Relaxed surfaces of MoGe2 (Pnma)

Miller indices refer to the conventional cell with roughly a = 6.4 Å, b = 3.5 Å, c = 8.6 Å. A slab's termination, or an adsorbate's site, needn't be the most stable one. Unless it was free, the lattice is the bulk crystal's, which may come from another functional.

A (102) slab (24 Ge and 12 Mo atoms), relaxed in r2SCAN:
36
Lattice="3.4617 0 0 0 15.3218 0 0 0 24.8511" pbc="T T F"
Ge 0.865 11.523 7.685
Ge 2.596 6.972 7.871
Ge 2.596 15.233 7.892
Ge 2.596 3.778 8.156
Mo 0.865 1.868 8.534
Mo 2.596 9.684 8.635
Mo 0.865 5.344 9.22
Mo 2.596 12.849 9.185
Ge 0.865 7.927 9.543
Ge 0.865 14.7 9.956
Ge 0.865 10.944 10.151
Ge 2.596 1.478 10.434
Ge 0.865 3.312 10.833
Ge 2.596 5.353 11.265
Ge 2.596 9.043 11.36
Ge 2.596 12.19 11.667
Mo 2.596 14.816 12.047
Mo 0.865 7.179 12.112
Mo 2.596 2.881 12.739
Mo 0.865 10.566 12.804
Ge 0.865 13.192 13.184
Ge 0.865 1.017 13.491
Ge 0.865 4.708 13.586
Ge 2.596 6.748 14.018
Ge 0.865 8.582 14.417
Ge 2.596 14.439 14.701
Ge 2.596 10.682 14.895
Ge 2.596 2.133 15.308
Mo 2.596 4.716 15.631
Mo 0.865 12.534 15.666
Mo 0.865 0.376 16.216
Mo 2.596 8.192 16.317
Ge 0.865 6.283 16.695
Ge 0.865 3.089 16.98
Ge 0.865 10.149 16.959
Ge 2.596 13.859 17.166

A (102) slab with H added as an adsorbate (48 Ge, 1 H and 24 Mo atoms), relaxed in r2SCAN with the first 36 atoms held:
73
Lattice="6.9235 0 0 0 15.3218 0 0 0 24.8511" pbc="T T F"
Ge 0.865 11.523 6.435
Ge 4.327 11.523 6.435
Ge 2.596 6.972 6.621
Ge 6.058 6.972 6.621
Ge 2.596 15.233 6.642
Ge 6.058 15.233 6.642
Ge 2.596 3.778 6.906
Ge 6.058 3.778 6.906
Mo 0.865 1.868 7.284
Mo 4.327 1.868 7.284
Mo 2.596 9.684 7.385
Mo 6.058 9.684 7.385
Mo 2.596 12.849 7.935
Mo 6.058 12.849 7.935
Mo 0.865 5.344 7.97
Mo 4.327 5.344 7.97
Ge 0.865 7.927 8.293
Ge 4.327 7.927 8.293
Ge 0.865 14.7 8.706
Ge 4.327 14.7 8.706
Ge 0.865 10.944 8.901
Ge 4.327 10.944 8.901
Ge 2.596 1.478 9.184
Ge 6.058 1.478 9.184
Ge 0.865 3.312 9.583
Ge 4.327 3.312 9.583
Ge 2.596 5.353 10.015
Ge 6.058 5.353 10.015
Ge 2.596 9.043 10.11
Ge 6.058 9.043 10.11
Ge 2.596 12.19 10.417
Ge 6.058 12.19 10.417
Mo 2.596 14.816 10.797
Mo 6.058 14.816 10.797
Mo 0.865 7.179 10.862
Mo 4.327 7.179 10.862
Mo 2.596 2.885 11.478
Mo 6.058 2.868 11.495
Mo 0.866 10.564 11.546
Mo 4.327 10.564 11.545
Ge 0.878 13.202 11.934
Ge 4.315 13.202 11.934
Ge 4.316 0.997 12.25
Ge 0.876 0.997 12.25
Ge 0.863 4.703 12.334
Ge 4.33 4.703 12.334
Ge 2.596 6.749 12.767
Ge 6.058 6.745 12.77
Ge 0.863 8.582 13.163
Ge 4.33 8.582 13.163
Ge 2.596 14.364 13.55
Ge 6.058 14.417 13.457
Ge 2.596 10.685 13.628
Ge 6.058 10.687 13.643
Ge 2.596 2.144 14.007
Ge 6.058 2.111 14.077
Mo 2.596 4.72 14.371
Mo 6.058 4.707 14.384
Mo 0.861 12.527 14.405
Mo 4.332 12.526 14.404
Mo 0.903 0.39 14.975
Mo 4.289 0.389 14.974
Mo 2.596 8.177 15.061
Mo 6.058 8.192 15.068
Ge 4.33 6.273 15.45
Ge 0.863 6.272 15.45
Ge 0.881 3.089 15.709
Ge 4.311 3.088 15.709
Ge 0.886 10.137 15.689
Ge 4.307 10.137 15.688
H 2.599 0.288 15.921
Ge 6.058 13.86 15.917
Ge 2.598 13.424 16.249

A (102) slab with H added as an adsorbate (48 Ge, 1 H and 24 Mo atoms), relaxed in r2SCAN with the first 36 atoms held:
73
Lattice="6.9235 0 0 0 15.3218 0 0 0 24.8511" pbc="T T F"
Ge 0.865 11.523 6.435
Ge 4.327 11.523 6.435
Ge 2.596 6.972 6.621
Ge 6.058 6.972 6.621
Ge 2.596 15.233 6.642
Ge 6.058 15.233 6.642
Ge 2.596 3.778 6.906
Ge 6.058 3.778 6.906
Mo 0.865 1.868 7.284
Mo 4.327 1.868 7.284
Mo 2.596 9.684 7.385
Mo 6.058 9.684 7.385
Mo 2.596 12.849 7.935
Mo 6.058 12.849 7.935
Mo 0.865 5.344 7.97
Mo 4.327 5.344 7.97
Ge 0.865 7.927 8.293
Ge 4.327 7.927 8.293
Ge 0.865 14.7 8.706
Ge 4.327 14.7 8.706
Ge 0.865 10.944 8.901
Ge 4.327 10.944 8.901
Ge 2.596 1.478 9.184
Ge 6.058 1.478 9.184
Ge 0.865 3.312 9.583
Ge 4.327 3.312 9.583
Ge 2.596 5.353 10.015
Ge 6.058 5.353 10.015
Ge 2.596 9.043 10.11
Ge 6.058 9.043 10.11
Ge 2.596 12.19 10.417
Ge 6.058 12.19 10.417
Mo 2.596 14.816 10.797
Mo 6.058 14.816 10.797
Mo 0.865 7.179 10.862
Mo 4.327 7.179 10.862
Mo 2.595 2.883 11.495
Mo 6.059 2.883 11.495
Mo 0.865 10.566 11.549
Mo 4.327 10.567 11.551
Ge 0.865 13.191 11.931
Ge 4.327 13.189 11.927
Ge 0.865 1.011 12.231
Ge 4.327 1.021 12.25
Ge 0.865 4.708 12.336
Ge 4.327 4.709 12.334
Ge 2.597 6.752 12.772
Ge 6.057 6.752 12.772
Ge 0.865 8.585 13.163
Ge 4.327 8.588 13.166
Ge 2.61 14.43 13.442
Ge 6.044 14.43 13.442
Ge 2.596 10.672 13.643
Ge 6.058 10.672 13.643
Ge 2.565 2.122 14.056
Ge 6.089 2.122 14.056
Mo 2.603 4.714 14.395
Mo 6.051 4.714 14.395
Mo 0.865 12.521 14.4
Mo 4.327 12.521 14.409
Mo 0.865 0.33 14.973
Mo 4.327 0.379 14.965
Mo 2.597 8.21 15.063
Mo 6.057 8.21 15.063
Ge 0.865 6.329 15.45
Ge 4.327 6.304 15.455
Ge 4.327 3.039 15.707
Ge 0.865 10.163 15.714
Ge 4.327 10.166 15.723
Ge 0.865 3.318 15.794
Ge 2.602 13.834 15.898
Ge 6.052 13.834 15.898
H 0.865 1.64 16.308

A (102) slab with H added as an adsorbate (48 Ge, 1 H and 24 Mo atoms), relaxed in r2SCAN with the first 36 atoms held:
73
Lattice="6.9235 0 0 0 15.3218 0 0 0 24.8511" pbc="T T F"
Ge 0.865 11.523 6.435
Ge 4.327 11.523 6.435
Ge 2.596 6.972 6.621
Ge 6.058 6.972 6.621
Ge 2.596 15.233 6.642
Ge 6.058 15.233 6.642
Ge 2.596 3.778 6.906
Ge 6.058 3.778 6.906
Mo 0.865 1.868 7.284
Mo 4.327 1.868 7.284
Mo 2.596 9.684 7.385
Mo 6.058 9.684 7.385
Mo 2.596 12.849 7.935
Mo 6.058 12.849 7.935
Mo 0.865 5.344 7.97
Mo 4.327 5.344 7.97
Ge 0.865 7.927 8.293
Ge 4.327 7.927 8.293
Ge 0.865 14.7 8.706
Ge 4.327 14.7 8.706
Ge 0.865 10.944 8.901
Ge 4.327 10.944 8.901
Ge 2.596 1.478 9.184
Ge 6.058 1.478 9.184
Ge 0.865 3.312 9.583
Ge 4.327 3.312 9.583
Ge 2.596 5.353 10.015
Ge 6.058 5.353 10.015
Ge 2.596 9.043 10.11
Ge 6.058 9.043 10.11
Ge 2.596 12.19 10.417
Ge 6.058 12.19 10.417
Mo 2.596 14.816 10.797
Mo 6.058 14.816 10.797
Mo 0.865 7.179 10.862
Mo 4.327 7.179 10.862
Mo 2.596 2.882 11.487
Mo 6.058 2.879 11.494
Mo 0.869 10.563 11.549
Mo 4.323 10.564 11.549
Ge 0.867 13.193 11.936
Ge 4.325 13.193 11.936
Ge 0.869 1.013 12.245
Ge 4.323 1.013 12.245
Ge 0.86 4.701 12.353
Ge 4.332 4.701 12.352
Ge 2.596 6.73 12.742
Ge 6.058 6.746 12.771
Ge 0.871 8.58 13.172
Ge 4.321 8.581 13.171
Ge 6.058 14.458 13.445
Ge 2.596 14.414 13.463
Ge 6.058 10.696 13.579
Ge 2.596 10.652 13.664
Ge 2.596 2.139 14.05
Ge 6.058 2.132 14.072
Mo 2.596 4.737 14.387
Mo 6.058 4.734 14.414
Mo 0.872 12.516 14.41
Mo 4.321 12.517 14.41
Mo 0.892 0.372 14.963
Mo 4.301 0.372 14.962
Mo 2.596 8.191 15.085
Mo 6.059 8.188 15.061
Ge 0.875 6.287 15.501
Ge 4.317 6.287 15.502
Ge 0.878 3.079 15.736
Ge 4.315 3.079 15.736
Ge 0.728 10.183 15.74
Ge 4.462 10.18 15.736
Ge 6.059 13.846 15.878
Ge 2.596 13.871 15.97
H 2.582 9.46 16.365

A (102) slab with S added as an adsorbate (48 Ge, 24 Mo and 1 S atoms), relaxed in r2SCAN with the first 36 atoms held:
73
Lattice="6.9235 0 0 0 15.3218 0 0 0 24.8511" pbc="T T F"
Ge 0.865 11.523 6.435
Ge 4.327 11.523 6.435
Ge 2.596 6.972 6.621
Ge 6.058 6.972 6.621
Ge 2.596 15.233 6.642
Ge 6.058 15.233 6.642
Ge 2.596 3.778 6.906
Ge 6.058 3.778 6.906
Mo 0.865 1.868 7.284
Mo 4.327 1.868 7.284
Mo 2.596 9.684 7.385
Mo 6.058 9.684 7.385
Mo 2.596 12.849 7.935
Mo 6.058 12.849 7.935
Mo 0.865 5.344 7.97
Mo 4.327 5.344 7.97
Ge 0.865 7.927 8.293
Ge 4.327 7.927 8.293
Ge 0.865 14.7 8.706
Ge 4.327 14.7 8.706
Ge 0.865 10.944 8.901
Ge 4.327 10.944 8.901
Ge 2.596 1.478 9.184
Ge 6.058 1.478 9.184
Ge 0.865 3.312 9.583
Ge 4.327 3.312 9.583
Ge 2.596 5.353 10.015
Ge 6.058 5.353 10.015
Ge 2.596 9.043 10.11
Ge 6.058 9.043 10.11
Ge 2.596 12.19 10.417
Ge 6.058 12.19 10.417
Mo 2.596 14.816 10.797
Mo 6.058 14.816 10.797
Mo 0.865 7.179 10.862
Mo 4.327 7.179 10.862
Mo 2.596 2.889 11.485
Mo 6.058 2.874 11.491
Mo 0.866 10.563 11.546
Mo 4.327 10.563 11.546
Ge 0.876 13.201 11.939
Ge 4.316 13.201 11.939
Ge 0.88 1.003 12.241
Ge 4.313 1.003 12.241
Ge 0.863 4.704 12.327
Ge 4.33 4.705 12.327
Ge 2.596 6.744 12.757
Ge 6.058 6.741 12.763
Ge 0.865 8.571 13.157
Ge 4.328 8.571 13.157
Ge 6.058 14.447 13.455
Ge 2.596 10.665 13.611
Ge 6.058 10.654 13.62
Ge 2.596 14.366 13.558
Ge 2.597 2.166 14.019
Ge 6.058 2.124 14.056
Mo 2.596 4.739 14.366
Mo 6.058 4.71 14.372
Mo 0.835 12.497 14.41
Mo 4.358 12.496 14.41
Mo 0.912 0.412 15.01
Mo 4.28 0.411 15.012
Mo 2.596 8.182 15.061
Mo 6.058 8.178 15.062
Ge 0.866 6.271 15.458
Ge 4.326 6.271 15.459
Ge 0.851 3.118 15.706
Ge 4.342 3.118 15.707
Ge 0.866 10.103 15.671
Ge 4.326 10.103 15.67
Ge 6.058 13.867 15.881
Ge 2.597 13.115 16.155
S 2.595 0.014 16.757

A (102) slab (48 Ge and 24 Mo atoms), relaxed in r2SCAN with the first 36 atoms held:
72
Lattice="6.9235 0 0 0 15.3218 0 0 0 24.8511" pbc="T T F"
Ge 0.865 11.523 6.435
Ge 4.327 11.523 6.435
Ge 2.596 6.972 6.621
Ge 6.058 6.972 6.621
Ge 2.596 15.233 6.642
Ge 6.058 15.233 6.642
Ge 2.596 3.778 6.906
Ge 6.058 3.778 6.906
Mo 0.865 1.868 7.284
Mo 4.327 1.868 7.284
Mo 2.596 9.684 7.385
Mo 6.058 9.684 7.385
Mo 2.596 12.849 7.935
Mo 6.058 12.849 7.935
Mo 0.865 5.344 7.97
Mo 4.327 5.344 7.97
Ge 0.865 7.927 8.293
Ge 4.327 7.927 8.293
Ge 0.865 14.7 8.706
Ge 4.327 14.7 8.706
Ge 0.865 10.944 8.901
Ge 4.327 10.944 8.901
Ge 2.596 1.478 9.184
Ge 6.058 1.478 9.184
Ge 0.865 3.312 9.583
Ge 4.327 3.312 9.583
Ge 2.596 5.353 10.015
Ge 6.058 5.353 10.015
Ge 2.596 9.043 10.11
Ge 6.058 9.043 10.11
Ge 2.596 12.19 10.417
Ge 6.058 12.19 10.417
Mo 2.596 14.816 10.797
Mo 6.058 14.816 10.797
Mo 0.865 7.179 10.862
Mo 4.327 7.179 10.862
Mo 2.596 2.88 11.488
Mo 6.058 2.88 11.489
Mo 0.866 10.567 11.553
Mo 4.327 10.567 11.553
Ge 0.865 13.193 11.934
Ge 4.327 13.193 11.934
Ge 0.865 1.017 12.241
Ge 4.327 1.017 12.24
Ge 0.866 4.706 12.339
Ge 4.327 4.707 12.339
Ge 2.596 6.747 12.769
Ge 6.058 6.746 12.769
Ge 0.866 8.582 13.167
Ge 4.327 8.582 13.167
Ge 2.596 14.436 13.45
Ge 6.058 14.437 13.451
Ge 2.596 10.68 13.644
Ge 6.058 10.68 13.644
Ge 2.596 2.132 14.057
Ge 6.058 2.133 14.058
Mo 2.596 4.714 14.382
Mo 6.058 4.714 14.382
Mo 0.865 12.535 14.416
Mo 4.328 12.534 14.415
Mo 0.865 0.373 14.967
Mo 4.328 0.373 14.967
Mo 2.596 8.193 15.067
Mo 6.058 8.195 15.066
Ge 0.865 6.282 15.449
Ge 4.328 6.282 15.45
Ge 0.866 3.085 15.731
Ge 4.327 3.085 15.731
Ge 0.865 10.147 15.709
Ge 4.327 10.148 15.709
Ge 2.597 13.858 15.917
Ge 6.058 13.858 15.92
